Relaxed structures from a DFT study of the intrinsic stacking fault on (111) in a random zinc-blende Ga0.75Al0.25Sb alloy

They can include metastable forms and reference structures, such as a clean host or a free molecule. Learned potentials proposed many of the starting structures, and made any amorphous part.

The alloy (18 Al, 54 Ga and 72 Sb atoms), relaxed in r2SCAN:
144
Lattice="13.0355 -7.5261 0 0 15.0521 0 2.1726 1.2543 21.3207" pbc="T T T"
Ga 8.685 -2.513 0.427
Ga 13.041 -2.516 0.432
Ga 2.177 1.261 0.438
Ga 6.509 1.251 0.426
Al 10.858 1.252 0.422
Ga 4.352 5.013 0.436
Ga 8.683 5.025 0.43
Al 13.037 5.034 0.433
Al 2.187 8.775 0.426
Ga 6.523 8.779 0.435
Ga 10.862 8.791 0.442
Ga 4.354 12.549 0.431
Sb 8.677 -2.514 3.085
Sb 13.047 -2.512 3.088
Sb 6.505 1.246 3.085
Sb 2.176 1.254 3.092
Sb 10.863 1.254 3.091
Sb 4.352 5.014 3.093
Sb 8.688 5.028 3.087
Sb 13.037 5.029 3.101
Sb 2.185 8.772 3.096
Sb 6.516 8.78 3.092
Sb 10.862 8.791 3.097
Sb 4.34 12.539 3.091
Ga 13.044 -5.017 3.976
Ga 6.507 -1.26 3.979
Al 10.861 -1.264 3.985
Ga 4.343 2.506 3.98
Al 8.68 2.511 3.985
Al 13.044 2.509 3.99
Ga 2.183 6.264 3.986
Ga 6.517 6.276 3.98
Ga 10.858 6.282 3.978
Ga 4.35 10.034 3.986
Ga 8.681 10.036 3.979
Ga 2.178 13.805 3.984
Sb 13.051 -5.016 6.648
Sb 10.851 6.264 6.65
Sb 10.861 -1.27 6.666
Sb 6.518 -1.249 6.656
Sb 4.349 2.511 6.655
Sb 8.678 2.511 6.666
Sb 13.046 2.498 6.666
Sb 2.176 6.269 6.66
Sb 6.513 6.277 6.653
Sb 4.345 10.038 6.658
Sb 8.676 10.042 6.653
Sb 2.186 13.809 6.656
Ga 4.35 5.016 7.548
Ga 6.511 8.781 7.548
Al 10.863 8.784 7.54
Ga 4.352 12.547 7.55
Ga 8.681 -2.508 7.555
Ga 13.042 -2.515 7.551
Al 10.861 1.248 7.562
Ga 2.185 1.262 7.55
Ga 6.51 1.255 7.557
Ga 8.675 5.02 7.551
Al 13.043 5.016 7.55
Ga 2.184 8.776 7.553
Sb 8.684 -2.496 10.226
Sb 13.027 -2.514 10.221
Sb 2.177 1.257 10.224
Sb 6.515 1.255 10.227
Sb 10.863 1.257 10.242
Sb 4.351 5.007 10.22
Sb 8.683 5.015 10.221
Sb 13.049 5.012 10.234
Sb 2.171 8.789 10.223
Sb 6.51 8.773 10.22
Sb 10.875 8.784 10.222
Sb 4.348 12.545 10.222
Ga 13.041 -5.017 11.118
Ga 10.861 -1.255 11.115
Ga 6.512 -1.248 11.109
Ga 4.348 2.505 11.118
Ga 8.685 2.511 11.116
Ga 13.036 2.508 11.125
Al 2.173 6.271 11.111
Ga 6.512 6.265 11.112
Al 10.866 6.269 11.118
Ga 4.343 10.035 11.106
Al 8.693 10.035 11.114
Ga 2.181 13.803 11.116
Sb 13.039 -5.018 13.775
Sb 6.507 -1.251 13.764
Sb 10.87 -1.264 13.77
Sb 4.345 2.516 13.777
Sb 8.688 2.522 13.771
Sb 13.025 2.502 13.78
Sb 2.173 6.273 13.782
Sb 6.517 6.272 13.771
Sb 10.863 6.27 13.786
Sb 4.345 10.023 13.763
Sb 8.703 10.028 13.784
Sb 2.174 13.808 13.771
Ga 10.872 -3.765 14.663
Ga 4.343 0.009 14.656
Al 8.688 0.003 14.655
Ga 13.033 -0.006 14.664
Ga 2.169 3.766 14.657
Ga 6.518 3.768 14.658
Ga 10.858 3.763 14.665
Ga 4.346 7.523 14.658
Ga 8.688 7.518 14.665
Ga 13.035 7.527 14.656
Al 2.171 11.287 14.662
Al 6.518 11.284 14.66
Sb 10.86 -3.753 17.32
Sb 4.355 -0.005 17.315
Sb 8.689 -0.004 17.327
Sb 13.029 0.004 17.321
Sb 2.16 3.77 17.312
Sb 6.524 3.753 17.316
Sb 10.859 3.755 17.322
Sb 4.345 7.539 17.315
Sb 8.677 7.516 17.319
Sb 13.034 7.514 17.312
Sb 2.173 11.29 17.335
Sb 6.518 11.288 17.331
Ga 8.688 -2.507 18.213
Ga 13.029 -2.499 18.207
Ga 6.522 1.249 18.206
Al 2.172 1.256 18.202
Ga 10.856 1.25 18.21
Al 4.345 5.02 18.202
Ga 8.689 5.01 18.206
Ga 13.029 5.011 18.203
Ga 2.17 8.779 18.202
Ga 6.518 8.779 18.207
Al 10.858 8.778 18.203
Ga 4.351 12.544 18.211
Sb 8.693 -2.513 20.868
Sb 13.036 -2.505 20.868
Sb 10.85 1.247 20.865
Sb 2.174 1.277 20.872
Sb 6.514 1.257 20.864
Sb 4.353 5.019 20.873
Sb 8.692 5.014 20.867
Sb 13.028 5.029 20.86
Sb 2.177 8.769 20.859
Sb 6.537 8.769 20.863
Sb 10.868 8.786 20.875
Sb 4.356 12.553 20.866

The alloy (18 Al, 54 Ga and 72 Sb atoms), relaxed in r2SCAN:
144
Lattice="13.0355 -7.5261 0 0 15.0521 0 -2.1726 1.2543 21.3211" pbc="T T T"
Ga 10.858 -6.263 0.437
Ga 4.35 -2.503 0.429
Ga 8.682 -2.514 0.428
Ga 2.173 1.26 0.44
Ga 6.505 1.252 0.428
Al 10.855 1.252 0.42
Ga 0 5.009 0.433
Ga 4.348 5.013 0.434
Ga 8.681 5.025 0.432
Al 2.181 8.776 0.427
Ga 6.519 8.779 0.437
Al -0.003 12.559 0.434
Sb 10.866 -6.263 3.092
Sb 8.681 -2.515 3.086
Sb 6.505 1.246 3.087
Sb 2.173 1.254 3.095
Sb 10.867 1.252 3.088
Sb 0.01 5.012 3.091
Sb 4.35 5.015 3.09
Sb 8.692 5.028 3.088
Sb 2.182 8.775 3.098
Sb 6.515 8.782 3.094
Sb 4.338 12.542 3.089
Sb 0.002 12.555 3.102
Ga 6.508 -1.264 3.975
Al 10.862 -1.261 3.989
Ga 2.175 -1.249 3.988
Ga 0.005 2.508 3.981
Ga 4.339 2.509 3.978
Al 8.687 2.507 3.98
Ga 2.181 6.265 3.982
Ga 6.516 6.274 3.974
Ga 10.864 6.286 3.982
Al 0.005 10.037 3.997
Ga 4.346 10.037 3.984
Ga 8.69 10.033 3.975
Sb 8.703 -5.016 6.647
Sb 6.517 -1.27 6.649
Sb 6.508 6.262 6.646
Sb 10.866 -1.257 6.672
Sb 2.175 -1.248 6.66
Sb 0.004 2.513 6.655
Sb 4.337 2.511 6.651
Sb 8.701 2.498 6.659
Sb 2.168 6.275 6.655
Sb 10.873 6.283 6.654
Sb -0.002 10.037 6.676
Sb 4.333 10.042 6.655
Ga 10.874 -6.264 7.55
Ga 4.332 5.016 7.544
Al 6.518 8.782 7.54
Ga 4.342 -2.505 7.55
Ga 8.691 -2.516 7.55
Al 6.517 1.247 7.551
Ga 2.17 1.259 7.551
Ga 10.869 1.251 7.567
Ga 0.006 5.015 7.555
Al 8.696 5.015 7.551
Ga 2.169 8.78 7.555
Ga 0.005 12.551 7.556
Sb 10.867 -6.269 10.223
Sb 4.341 -2.495 10.222
Sb 8.678 -2.515 10.22
Sb 2.172 1.257 10.224
Sb 6.516 1.255 10.235
Sb 10.858 1.263 10.231
Sb 0.006 5.006 10.225
Sb 4.338 5.013 10.216
Sb 8.703 5.011 10.234
Sb 2.166 8.772 10.224
Sb 6.529 8.782 10.222
Sb 0.003 12.548 10.226
Ga 8.695 -5.017 11.118
Ga 6.515 -1.254 11.115
Al 10.86 -1.257 11.112
Ga 2.169 -1.246 11.107
Ga 0.003 2.504 11.119
Ga 4.341 2.511 11.114
Ga 8.686 2.508 11.126
Ga 2.169 6.263 11.113
Al 6.52 6.267 11.116
Ga 10.87 6.277 11.117
Ga -0.002 10.037 11.107
Al 4.349 10.036 11.114
Sb 8.694 -5.018 13.775
Sb 2.163 -1.25 13.763
Sb 6.524 -1.262 13.771
Sb 10.863 -1.254 13.783
Sb 0.001 2.515 13.777
Sb 4.343 2.522 13.769
Sb 8.678 2.502 13.78
Sb 2.173 6.271 13.772
Sb 6.518 6.269 13.784
Sb 10.864 6.283 13.772
Sb 0 10.023 13.764
Sb 4.359 10.028 13.784
Ga 6.528 -3.764 14.662
Ga 10.861 -3.761 14.658
Ga -0.001 0.008 14.656
Al 4.344 0.003 14.656
Ga 8.688 -0.006 14.664
Ga 2.175 3.767 14.658
Ga 6.513 3.764 14.665
Al 10.861 3.761 14.662
Ga 0.003 7.522 14.658
Ga 4.345 7.518 14.665
Ga 8.69 7.527 14.655
Al 2.174 11.285 14.661
Sb 6.519 -3.752 17.319
Sb 10.855 -3.756 17.312
Sb 0.014 -0.005 17.315
Sb 4.347 -0.004 17.328
Sb 8.688 0.004 17.322
Sb 2.183 3.754 17.316
Sb 6.518 3.755 17.322
Sb 10.867 3.763 17.334
Sb 0.004 7.539 17.315
Sb 4.335 7.516 17.318
Sb 8.693 7.514 17.311
Sb 2.177 11.288 17.331
Al 10.866 -6.271 18.202
Ga 4.345 -2.507 18.214
Ga 8.686 -2.499 18.207
Ga 2.179 1.249 18.207
Ga 6.513 1.25 18.211
Ga 10.863 1.252 18.202
Al 0.003 5.02 18.202
Ga 4.347 5.01 18.207
Ga 8.686 5.011 18.202
Ga 2.176 8.78 18.208
Al 6.516 8.778 18.202
Ga 0.008 12.544 18.211
Sb 10.86 -6.25 20.871
Sb 8.686 -2.505 20.867
Sb 6.5 1.247 20.865
Sb 10.863 1.242 20.859
Sb 2.164 1.258 20.865
Sb 0.002 5.019 20.874
Sb 4.342 5.014 20.867
Sb 8.678 5.028 20.859
Sb 2.186 8.771 20.864
Sb 6.517 8.786 20.874
Sb 4.343 12.539 20.869
Sb 0.006 12.553 20.866

The alloy (18 Al, 54 Ga and 72 Sb atoms), relaxed in r2SCAN:
144
Lattice="13.0355 -7.5261 0 0 15.0521 0 0 -2.5087 21.3209" pbc="T T T"
Ga 10.86 -6.265 0.439
Ga 4.352 -2.507 0.43
Ga 8.683 -2.517 0.43
Ga 6.507 1.248 0.426
Al 10.857 1.25 0.421
Ga 2.174 1.257 0.441
Ga 0.003 5.005 0.431
Ga 4.351 5.01 0.436
Ga 8.682 5.022 0.434
Al 2.184 8.773 0.428
Ga 6.521 8.776 0.434
Al -0.001 12.556 0.431
Sb 10.866 -6.262 3.094
Sb 4.338 -2.511 3.09
Sb 8.678 -2.516 3.087
Sb 6.505 1.247 3.083
Sb 2.174 1.255 3.097
Sb 10.866 1.256 3.089
Sb 0.013 5.011 3.088
Sb 4.352 5.015 3.093
Sb 8.69 5.029 3.091
Sb 2.184 8.776 3.099
Sb 6.514 8.782 3.091
Sb 0.002 12.556 3.099
Ga 8.685 -5.024 3.976
Ga 6.504 -1.259 3.975
Al 10.864 -1.263 3.98
Ga 2.175 -1.249 3.986
Ga 0.005 2.508 3.984
Ga 4.342 2.508 3.979
Al 8.682 2.508 3.982
Ga 2.182 6.266 3.984
Ga 6.515 6.279 3.98
Ga 10.864 6.285 3.979
Al 0.008 10.04 3.996
Ga 4.35 10.036 3.987
Sb 8.688 -5.031 6.649
Sb 6.508 -1.254 6.649
Sb 10.874 6.274 6.649
Sb 10.875 -1.265 6.659
Sb 2.177 -1.249 6.658
Sb 0.004 2.508 6.658
Sb 4.341 2.513 6.653
Sb 8.679 2.498 6.661
Sb 2.173 6.274 6.657
Sb 6.505 6.278 6.652
Sb 0.011 10.045 6.673
Sb 4.347 10.041 6.659
Ga 10.866 -6.275 7.544
Ga 2.177 1.255 7.549
Ga 4.339 5.018 7.548
Al 8.689 5.02 7.546
Ga 6.513 8.783 7.549
Ga 4.342 -2.504 7.552
Al 8.689 -2.515 7.551
Ga 6.5 1.25 7.551
Al 10.869 1.249 7.562
Ga 0.011 5.014 7.554
Ga 2.181 8.782 7.556
Ga 0.011 12.556 7.557
Sb 10.853 -6.276 10.216
Sb 4.344 -2.507 10.225
Sb 8.689 -2.508 10.234
Sb 13.033 -2.5 10.223
Sb 2.178 1.245 10.221
Sb 6.508 1.248 10.221
Sb 10.875 1.246 10.242
Sb 4.337 5.009 10.22
Sb 8.702 5.02 10.225
Sb 2.177 8.782 10.226
Sb 6.513 8.793 10.222
Sb 0.004 12.549 10.228
Ga 8.689 -5.018 11.113
Al 13.034 -5.018 11.11
Ga 2.176 -1.257 11.119
Ga 6.513 -1.255 11.116
Ga 10.861 -1.26 11.125
Ga 4.34 2.501 11.112
Al 8.692 2.504 11.118
Ga 2.171 6.271 11.107
Al 6.52 6.273 11.114
Ga 10.867 6.275 11.119
Ga 0.008 10.04 11.116
Ga 4.342 10.042 11.108
Sb 8.697 -5.026 13.769
Sb 10.852 -1.263 13.78
Sb 2.174 -1.246 13.777
Sb 6.516 -1.242 13.771
Sb 0 2.51 13.781
Sb 4.344 2.509 13.771
Sb 8.689 2.506 13.786
Sb 2.172 6.259 13.764
Sb 6.53 6.265 13.784
Sb 10.866 6.273 13.775
Sb 0.002 10.046 13.772
Sb 4.335 10.039 13.764
Ga 13.033 -7.522 14.657
Al 6.516 -3.76 14.656
Ga 10.86 -3.769 14.665
Ga 4.347 0.005 14.658
Ga 8.686 0.001 14.665
Al 13.033 -0.001 14.662
Ga 2.174 3.759 14.659
Ga 6.516 3.756 14.665
Ga 10.863 3.765 14.654
Al 4.345 7.522 14.661
Ga 8.699 7.526 14.662
Ga 2.172 11.299 14.656
Sb 13.025 -7.515 17.312
Sb 6.518 -3.763 17.328
Sb 10.859 -3.756 17.322
Sb 4.354 -0.006 17.317
Sb 8.688 -0.005 17.322
Sb 2.174 3.779 17.316
Sb 6.505 3.757 17.319
Sb 10.864 3.755 17.311
Sb 0.002 7.53 17.334
Sb 4.347 7.528 17.331
Sb 8.689 7.54 17.319
Sb 2.184 11.288 17.315
Ga 10.857 -6.26 18.207
Ga 4.351 -2.512 18.207
Ga 8.685 -2.511 18.211
Ga 13.034 -2.508 18.203
Ga 6.519 1.25 18.207
Al 2.174 1.259 18.203
Ga 10.857 1.251 18.202
Ga 4.346 5.019 18.208
Al 8.687 5.018 18.202
Ga 2.179 8.783 18.211
Ga 6.517 8.784 18.213
Al 0.001 12.547 18.201
Sb 10.861 -6.272 20.867
Sb 4.339 -2.51 20.865
Sb 8.675 -2.52 20.865
Sb 6.517 1.248 20.867
Sb 2.178 1.251 20.875
Sb 10.852 1.262 20.859
Sb 0.003 5.001 20.859
Sb 4.361 5.003 20.863
Sb 8.693 5.018 20.874
Sb 2.181 8.786 20.865
Sb 6.518 8.773 20.868
Sb -0.001 12.562 20.871

The alloy (18 Al, 54 Ga and 72 Sb atoms), relaxed in r2SCAN:
144
Lattice="13.0355 -7.5261 0 0 15.0521 0 -2.1726 1.2543 21.3212" pbc="T T T"
Ga 10.861 -6.263 0.444
Ga 4.352 -2.506 0.432
Ga 8.685 -2.514 0.432
Ga 6.508 1.249 0.431
Ga 2.176 1.258 0.445
Al 10.858 1.25 0.426
Ga 0.005 5.006 0.434
Ga 4.352 5.011 0.439
Ga 8.684 5.024 0.435
Al 2.186 8.773 0.429
Ga 6.523 8.778 0.441
Al 0.001 12.556 0.436
Sb 10.861 -6.259 3.099
Sb 8.677 -2.51 3.09
Sb 6.502 1.248 3.089
Sb 2.172 1.255 3.101
Sb 10.862 1.256 3.096
Sb 0.01 5.012 3.09
Sb 4.35 5.014 3.095
Sb 8.688 5.033 3.092
Sb 2.184 8.774 3.1
Sb 6.515 8.782 3.099
Sb 4.335 12.54 3.091
Sb -0.001 12.555 3.104
Ga 8.684 -5.013 3.977
Ga 6.501 -1.261 3.974
Al 10.864 -1.262 3.984
Ga 2.173 -1.249 3.986
Ga 0.003 2.509 3.982
Ga 4.34 2.508 3.982
Al 8.679 2.514 3.978
Ga 2.181 6.264 3.98
Ga 6.514 6.276 3.979
Ga 10.863 6.287 3.978
Al 0.008 10.035 3.992
Ga 4.349 10.035 3.986
Sb 8.691 -5.002 6.634
Sb 2.174 -1.254 6.643
Sb 6.506 -1.258 6.633
Sb 0.005 2.51 6.641
Sb 4.34 2.503 6.641
Sb 8.681 2.516 6.645
Sb 2.175 6.264 6.638
Sb 6.511 6.269 6.637
Sb 10.872 6.28 6.635
Sb 4.348 10.035 6.643
Sb 10.874 -1.258 6.653
Sb 0.008 10.027 6.657
Ga 6.517 -3.759 7.526
Ga 10.868 -3.768 7.534
Ga 0.006 0.005 7.528
Ga 4.341 -0.003 7.532
Al 8.684 -0.001 7.538
Ga 2.174 3.761 7.533
Ga 6.504 3.762 7.53
Al 10.864 3.767 7.543
Ga 0.014 7.519 7.538
Ga 4.339 7.522 7.521
Al 8.692 7.534 7.532
Ga 2.177 11.29 7.534
Sb 6.531 -3.757 10.199
Sb 10.869 -3.773 10.206
Sb 0.001 0.003 10.203
Sb 4.344 -0.003 10.205
Sb 8.682 0.005 10.217
Sb 2.171 3.76 10.207
Sb 6.515 3.754 10.201
Sb 10.856 3.766 10.225
Sb 0.01 7.53 10.206
Sb 4.338 7.519 10.194
Sb 8.699 7.531 10.214
Sb 2.167 11.3 10.204
Ga 8.698 -5.014 11.105
Ga 6.517 -1.254 11.103
Al 10.865 -1.254 11.104
Ga 2.168 -1.247 11.093
Ga 0.004 2.504 11.104
Ga 4.344 2.506 11.096
Ga 8.681 2.508 11.111
Ga 2.173 6.268 11.101
Al 6.517 6.268 11.102
Ga 10.871 6.279 11.111
Ga 0.001 10.039 11.096
Al 4.348 10.036 11.096
Sb 8.694 -5.016 13.777
Sb 6.523 -1.263 13.772
Sb 10.864 -1.254 13.787
Sb 0.001 2.515 13.778
Sb 4.344 2.521 13.767
Sb 8.671 2.501 13.78
Sb 2.174 6.272 13.774
Sb 6.518 6.269 13.785
Sb 10.863 6.285 13.778
Sb -0.001 10.02 13.766
Sb 4.361 10.026 13.78
Sb 2.159 13.802 13.763
Ga 6.527 -3.764 14.668
Ga 10.861 -3.76 14.665
Ga -0.002 0.01 14.664
Al 4.34 0.002 14.658
Ga 8.687 -0.006 14.67
Ga 2.175 3.767 14.661
Ga 6.509 3.764 14.673
Al 10.857 3.76 14.661
Ga 0.003 7.521 14.667
Ga 4.345 7.518 14.671
Ga 8.688 7.529 14.663
Al 2.174 11.283 14.66
Sb 6.517 -3.75 17.324
Sb 10.853 -3.755 17.318
Sb 0.012 -0.004 17.321
Sb 4.345 -0.003 17.33
Sb 8.686 0.006 17.326
Sb 2.182 3.754 17.319
Sb 6.515 3.757 17.329
Sb 10.864 3.764 17.334
Sb 0.003 7.539 17.322
Sb 4.335 7.517 17.324
Sb 8.691 7.515 17.318
Sb 2.176 11.289 17.332
Al 10.865 -6.271 18.208
Ga 4.344 -2.507 18.217
Ga 8.685 -2.499 18.211
Ga 2.179 1.249 18.212
Ga 6.511 1.25 18.214
Ga 10.862 1.254 18.206
Al 0.003 5.02 18.206
Ga 4.346 5.011 18.212
Ga 8.686 5.011 18.207
Ga 2.176 8.781 18.211
Al 6.515 8.78 18.208
Ga 0.007 12.542 18.212
Sb 10.864 -6.252 20.878
Sb 8.69 -2.507 20.871
Sb 6.504 1.245 20.869
Sb 10.867 1.24 20.863
Sb 2.168 1.255 20.869
Sb 0.008 5.015 20.878
Sb 4.347 5.012 20.872
Sb 8.682 5.025 20.864
Sb 2.192 8.767 20.867
Sb 6.522 8.785 20.879
Sb 0.01 12.549 20.866
Sb 4.347 12.537 20.872

The alloy (18 Al, 54 Ga and 72 Sb atoms), relaxed in r2SCAN:
144
Lattice="13.0355 -7.5261 0 0 15.0521 0 0 -2.5087 21.3211" pbc="T T T"
Ga 10.86 -6.26 0.444
Ga 4.351 -2.504 0.432
Ga 8.683 -2.512 0.432
Ga 2.174 1.26 0.445
Ga 6.506 1.251 0.43
Al 10.857 1.253 0.426
Ga 0.004 5.009 0.434
Ga 4.351 5.013 0.439
Ga 8.682 5.027 0.435
Al 2.185 8.776 0.429
Ga 6.522 8.779 0.441
Al -0.001 12.558 0.436
Sb 10.863 -6.263 3.099
Sb 4.337 -2.516 3.091
Sb 8.679 -2.514 3.09
Sb 6.505 1.243 3.089
Sb 2.173 1.251 3.101
Sb 10.865 1.253 3.096
Sb 0.013 5.007 3.091
Sb 4.352 5.011 3.096
Sb 8.69 5.028 3.092
Sb 2.187 8.77 3.1
Sb 6.517 8.778 3.098
Sb 0.002 12.55 3.105
Ga 8.685 -5.016 3.977
Ga 2.175 -1.252 3.986
Ga 6.503 -1.265 3.975
Al 10.866 -1.264 3.981
Ga 0.005 2.505 3.984
Ga 4.342 2.504 3.979
Al 8.681 2.51 3.98
Ga 2.182 6.262 3.982
Ga 6.515 6.273 3.98
Ga 10.864 6.284 3.975
Al 0.01 10.032 3.993
Ga 4.35 10.033 3.985
Sb 8.688 -5.001 6.635
Sb 2.174 -1.255 6.643
Sb 6.505 -1.259 6.635
Sb 10.875 -1.256 6.648
Sb 0.004 2.51 6.643
Sb 4.341 2.502 6.637
Sb 8.68 2.515 6.648
Sb 2.174 6.268 6.641
Sb 6.509 6.271 6.638
Sb 10.872 6.281 6.632
Sb 4.347 10.036 6.642
Sb 0.01 10.026 6.658
Ga 6.513 -3.76 7.53
Ga 10.865 -3.762 7.53
Ga 0.006 0.001 7.528
Ga 4.341 -0.003 7.532
Al 8.686 -0.006 7.537
Ga 2.177 3.763 7.527
Ga 6.501 3.764 7.528
Al 10.867 3.769 7.541
Ga 0.01 7.518 7.544
Ga 4.339 7.527 7.525
Al 8.693 7.535 7.531
Ga 2.179 11.289 7.536
Sb 6.516 -3.764 10.205
Sb 10.858 -3.76 10.201
Sb 0.005 -0.008 10.203
Sb 4.344 -0.002 10.206
Sb 8.688 -0.013 10.216
Sb 13.032 0 10.214
Sb 2.182 3.768 10.199
Sb 6.508 3.758 10.199
Sb 10.869 3.77 10.22
Sb 4.338 7.536 10.199
Sb 8.703 7.532 10.213
Sb 2.175 11.293 10.207
Ga 8.693 -5.011 11.101
Ga 2.175 -1.256 11.104
Ga 6.513 -1.258 11.104
Ga 10.86 -1.26 11.105
Al 0.004 2.51 11.099
Ga 4.343 2.505 11.1
Al 8.688 2.504 11.107
Ga 2.174 6.275 11.093
Al 6.518 6.274 11.101
Ga 10.874 6.276 11.113
Ga 0.008 10.039 11.103
Ga 4.341 10.04 11.093
Sb 8.698 -5.022 13.771
Sb 10.848 -1.264 13.776
Sb 2.172 -1.248 13.777
Sb 6.515 -1.243 13.772
Sb 0.001 2.51 13.783
Sb 4.345 2.508 13.773
Sb 8.689 2.506 13.789
Sb 2.173 6.257 13.764
Sb 6.532 6.263 13.784
Sb 10.868 6.273 13.782
Sb -0.001 10.044 13.773
Sb 4.332 10.038 13.763
Ga 13.034 -7.522 14.666
Al 6.514 -3.762 14.66
Ga 10.861 -3.769 14.671
Ga 4.346 0.003 14.662
Ga 8.684 -0.001 14.67
Al 13.032 -0.005 14.661
Ga 2.175 3.758 14.666
Ga 6.516 3.754 14.673
Ga 10.862 3.764 14.663
Al 4.346 7.52 14.662
Ga 8.699 7.527 14.666
Ga 2.17 11.297 14.661
Sb 13.026 -7.517 17.319
Sb 6.517 -3.767 17.331
Sb 10.859 -3.757 17.327
Sb 4.354 -0.009 17.32
Sb 8.688 -0.007 17.327
Sb 2.175 3.777 17.321
Sb 6.506 3.754 17.325
Sb 10.864 3.752 17.318
Sb 0.001 7.527 17.334
Sb 4.347 7.526 17.333
Sb 8.689 7.539 17.323
Sb 2.184 11.285 17.319
Ga 10.857 -6.261 18.211
Ga 4.35 -2.513 18.211
Ga 8.684 -2.512 18.214
Ga 6.518 1.248 18.211
Ga 10.858 1.249 18.207
Al 2.175 1.258 18.207
Ga -0.001 5.018 18.207
Ga 4.347 5.019 18.212
Al 8.687 5.018 18.207
Ga 2.178 8.781 18.212
Ga 6.516 8.783 18.218
Al 0.002 12.546 18.207
Sb 10.86 -6.266 20.871
Sb 4.338 -2.505 20.869
Sb 8.675 -2.514 20.869
Sb 2.179 1.255 20.878
Sb 6.517 1.252 20.871
Sb 10.853 1.266 20.864
Sb 0.002 5.007 20.863
Sb 4.362 5.008 20.867
Sb 8.693 5.025 20.878
Sb 2.18 8.79 20.867
Sb 6.518 8.777 20.873
Sb -0.001 12.566 20.877

The alloy (18 Al, 54 Ga and 72 Sb atoms), relaxed in r2SCAN:
144
Lattice="13.0355 -7.5261 0 0 15.0521 0 2.1726 1.2543 21.3214" pbc="T T T"
Ga 8.682 -2.515 0.432
Ga 13.038 -2.519 0.434
Ga 6.505 1.249 0.43
Ga 2.174 1.258 0.446
Al 10.855 1.251 0.426
Ga 4.348 5.01 0.438
Ga 8.681 5.024 0.435
Al 13.033 5.03 0.436
Al 2.183 8.773 0.429
Ga 6.52 8.778 0.441
Ga 10.858 8.79 0.444
Ga 4.35 12.546 0.432
Sb 8.681 -2.511 3.09
Sb 13.051 -2.514 3.091
Sb 6.507 1.247 3.088
Sb 2.177 1.254 3.102
Sb 10.866 1.257 3.096
Sb 4.353 5.014 3.095
Sb 8.693 5.032 3.092
Sb 13.039 5.029 3.104
Sb 2.189 8.773 3.099
Sb 6.519 8.783 3.099
Sb 10.865 8.793 3.099
Sb 4.34 12.541 3.092
Ga 13.042 -5.017 3.98
Ga 6.505 -1.261 3.974
Al 10.867 -1.261 3.981
Ga 4.345 2.508 3.981
Al 8.682 2.514 3.98
Al 13.048 2.509 3.99
Ga 2.184 6.264 3.984
Ga 6.516 6.275 3.976
Ga 10.866 6.287 3.978
Ga 4.352 10.036 3.985
Ga 8.687 10.039 3.98
Ga 2.177 13.802 3.986
Sb 13.04 -5.016 6.638
Sb 6.506 -1.257 6.634
Sb 10.872 -1.256 6.649
Sb 4.342 2.504 6.64
Sb 8.677 2.514 6.648
Sb 2.176 6.266 6.643
Sb 6.509 6.267 6.634
Sb 10.872 6.28 6.635
Sb 4.345 10.035 6.642
Sb 8.689 10.052 6.638
Sb 2.175 13.796 6.644
Sb 13.046 2.501 6.654
Ga 10.871 -3.762 7.531
Ga 4.341 -0.002 7.53
Al 8.685 -0.003 7.542
Ga 13.044 -0.006 7.537
Ga 2.174 3.758 7.53
Ga 6.502 3.765 7.536
Al 10.865 3.763 7.538
Ga 4.344 7.526 7.524
Al 8.687 7.531 7.528
Ga 13.044 7.532 7.526
Ga 2.178 11.288 7.539
Ga 6.51 11.294 7.526
Sb 10.876 -3.761 10.202
Sb 4.348 0.002 10.204
Sb 8.686 -0.004 10.223
Sb 13.032 0.004 10.206
Sb 2.18 3.755 10.203
Sb 6.513 3.762 10.21
Sb 10.86 3.753 10.217
Sb 4.354 7.532 10.197
Sb 8.683 7.519 10.209
Sb 13.042 7.529 10.2
Sb 2.169 11.291 10.211
Sb 6.512 11.3 10.2
Ga 13.046 -5.018 11.099
Ga 6.509 -1.251 11.101
Ga 10.867 -1.254 11.101
Ga 4.347 2.504 11.104
Ga 8.685 2.508 11.108
Ga 13.032 2.506 11.104
Al 2.177 6.273 11.101
Ga 6.512 6.269 11.105
Al 10.865 6.268 11.109
Ga 4.346 10.04 11.091
Al 8.692 10.037 11.102
Ga 2.178 13.805 11.097
Sb 13.041 -5.018 13.773
Sb 6.502 -1.253 13.768
Sb 10.872 -1.262 13.771
Sb 4.345 2.515 13.778
Sb 8.687 2.522 13.775
Sb 13.02 2.5 13.776
Sb 2.175 6.274 13.785
Sb 6.517 6.272 13.777
Sb 10.867 6.272 13.79
Sb 4.344 10.021 13.762
Sb 8.707 10.029 13.784
Sb 2.171 13.809 13.769
Ga 10.876 -3.763 14.667
Ga 4.34 0.008 14.663
Al 8.687 0.001 14.658
Ga 13.034 -0.006 14.671
Ga 2.17 3.766 14.663
Ga 6.518 3.767 14.664
Ga 10.858 3.764 14.672
Ga 4.347 7.523 14.668
Ga 8.69 7.519 14.671
Ga 13.037 7.53 14.664
Al 2.168 11.286 14.659
Al 6.519 11.281 14.664
Sb 10.863 -3.751 17.323
Sb 4.355 -0.004 17.32
Sb 8.69 -0.004 17.33
Sb 13.032 0.006 17.327
Sb 2.162 3.771 17.317
Sb 6.526 3.754 17.322
Sb 10.861 3.756 17.328
Sb 4.347 7.541 17.323
Sb 8.679 7.517 17.324
Sb 13.038 7.516 17.319
Sb 2.174 11.291 17.333
Sb 6.52 11.288 17.334
Ga 8.688 -2.508 18.217
Ga 13.03 -2.498 18.211
Ga 6.522 1.248 18.21
Ga 10.855 1.25 18.214
Al 2.174 1.257 18.209
Al 4.346 5.021 18.207
Ga 8.69 5.01 18.211
Ga 13.031 5.011 18.207
Ga 2.17 8.781 18.207
Ga 6.52 8.781 18.213
Al 10.86 8.78 18.207
Ga 4.35 12.542 18.213
Sb 8.689 -2.516 20.872
Sb 13.031 -2.507 20.871
Sb 10.845 1.245 20.869
Sb 2.17 1.274 20.878
Sb 6.509 1.254 20.868
Sb 4.348 5.014 20.878
Sb 8.688 5.012 20.872
Sb 13.023 5.026 20.863
Sb 2.172 8.767 20.863
Sb 6.533 8.767 20.868
Sb 10.864 8.785 20.879
Sb 4.351 12.549 20.867
